Relaxed structures: Zr2S3

In Zr2S3, every Zr atom was replaced by Sn or Hf. Each began in the structure of Zr2S3, and the atoms and the lattice relaxed within its symmetry.

Zr2S3 (C2/m), relaxed in WC (Quantum ESPRESSO):
{"group": "C2/m", "cell": {"a": 6.201, "b": 10.755, "c": 6.291, "beta": 109.25}, "sites": [["S", "4i", 0.2435, 0, 0.7468], ["S", "8j", 0.2498, 0.3298, 0.736], ["Zr", "2a", 0, 0, 0], ["Zr", "2d", 0, 0.5, 0.5], ["Zr", "4g", 0, 0.3276, 0]]}

Zr2S3 (C2/m), relaxed in optPBE-vdW (VASP):
{"group": "C2/m", "cell": {"a": 6.299, "b": 10.922, "c": 6.375, "beta": 109.25}, "sites": [["S", "4i", 0.2474, 0, 0.7507], ["S", "8j", 0.2494, 0.3309, 0.7378], ["Zr", "2a", 0, 0, 0], ["Zr", "2d", 0, 0.5, 0.5], ["Zr", "4g", 0, 0.3259, 0]]}

Zr2S3 (C2/m), relaxed in SCAN (VASP):
{"group": "C2/m", "cell": {"a": 6.275, "b": 10.874, "c": 6.341, "beta": 109.26}, "sites": [["S", "4i", 0.2497, 0.5, 0.2464], ["S", "8j", 0.2489, 0.3316, 0.7391], ["Zr", "2a", 0, 0, 0], ["Zr", "2d", 0, 0.5, 0.5], ["Zr", "4g", 0, 0.3245, 0]]}

Sn2S3 (C2/m), unstable to distortion according to a learned potential, relaxed in r2SCAN (VASP):
{"group": "C2/m", "cell": {"a": 6.57, "b": 11.518, "c": 6.863, "beta": 108.74}, "sites": [["S", "4i", 0.2439, 0.5, 0.2283], ["S", "8j", 0.2408, 0.1617, 0.2368], ["Sn", "2a", 0, 0, 0], ["Sn", "2d", 0, 0.5, 0.5], ["Sn", "4g", 0, 0.3332, 0]]}

Sn2S3 (C2/m), unstable to distortion according to a learned potential, relaxed in PBEsol (VASP):
{"group": "C2/m", "cell": {"a": 6.557, "b": 11.372, "c": 6.742, "beta": 108.9}, "sites": [["S", "4i", 0.2439, 0.5, 0.2353], ["S", "8j", 0.2469, 0.1655, 0.2429], ["Sn", "2a", 0, 0, 0], ["Sn", "2d", 0, 0.5, 0.5], ["Sn", "4g", 0, 0.3332, 0]]}

Hf2S3 (C2/m), relaxed in r2SCAN (VASP) (doubtful: two programs disagree under PBEsol):
{"group": "C2/m", "cell": {"a": 6.191, "b": 10.719, "c": 6.268, "beta": 109.24}, "sites": [["Hf", "2a", 0, 0, 0], ["Hf", "2d", 0, 0.5, 0.5], ["Hf", "4g", 0, 0.3248, 0], ["S", "4i", 0.2496, 0.5, 0.2466], ["S", "8j", 0.2487, 0.3319, 0.7396]]}

Hf2S3 (C2/m), relaxed in WC (Quantum ESPRESSO):
{"group": "C2/m", "cell": {"a": 6.13, "b": 10.626, "c": 6.238, "beta": 109.21}, "sites": [["Hf", "2a", 0, 0, 0], ["Hf", "2d", 0, 0.5, 0.5], ["Hf", "4g", 0, 0.3277, 0], ["S", "4i", 0.2438, 0, 0.747], ["S", "8j", 0.2496, 0.33, 0.7363]]}

Hf2S3 (C2/m), relaxed in optPBE-vdW (VASP):
{"group": "C2/m", "cell": {"a": 6.22, "b": 10.778, "c": 6.317, "beta": 109.19}, "sites": [["Hf", "2a", 0, 0, 0], ["Hf", "2d", 0, 0.5, 0.5], ["Hf", "4g", 0, 0.3262, 0], ["S", "4i", 0.2475, 0, 0.7507], ["S", "8j", 0.2492, 0.331, 0.738]]}

Hf2S3 (C2/m), relaxed in SCAN (VASP):
{"group": "C2/m", "cell": {"a": 6.16, "b": 10.667, "c": 6.249, "beta": 109.16}, "sites": [["Hf", "2a", 0, 0, 0], ["Hf", "2d", 0, 0.5, 0.5], ["Hf", "4g", 0, 0.3247, 0], ["S", "4i", 0.2497, 0.5, 0.2467], ["S", "8j", 0.2491, 0.3317, 0.739]]}
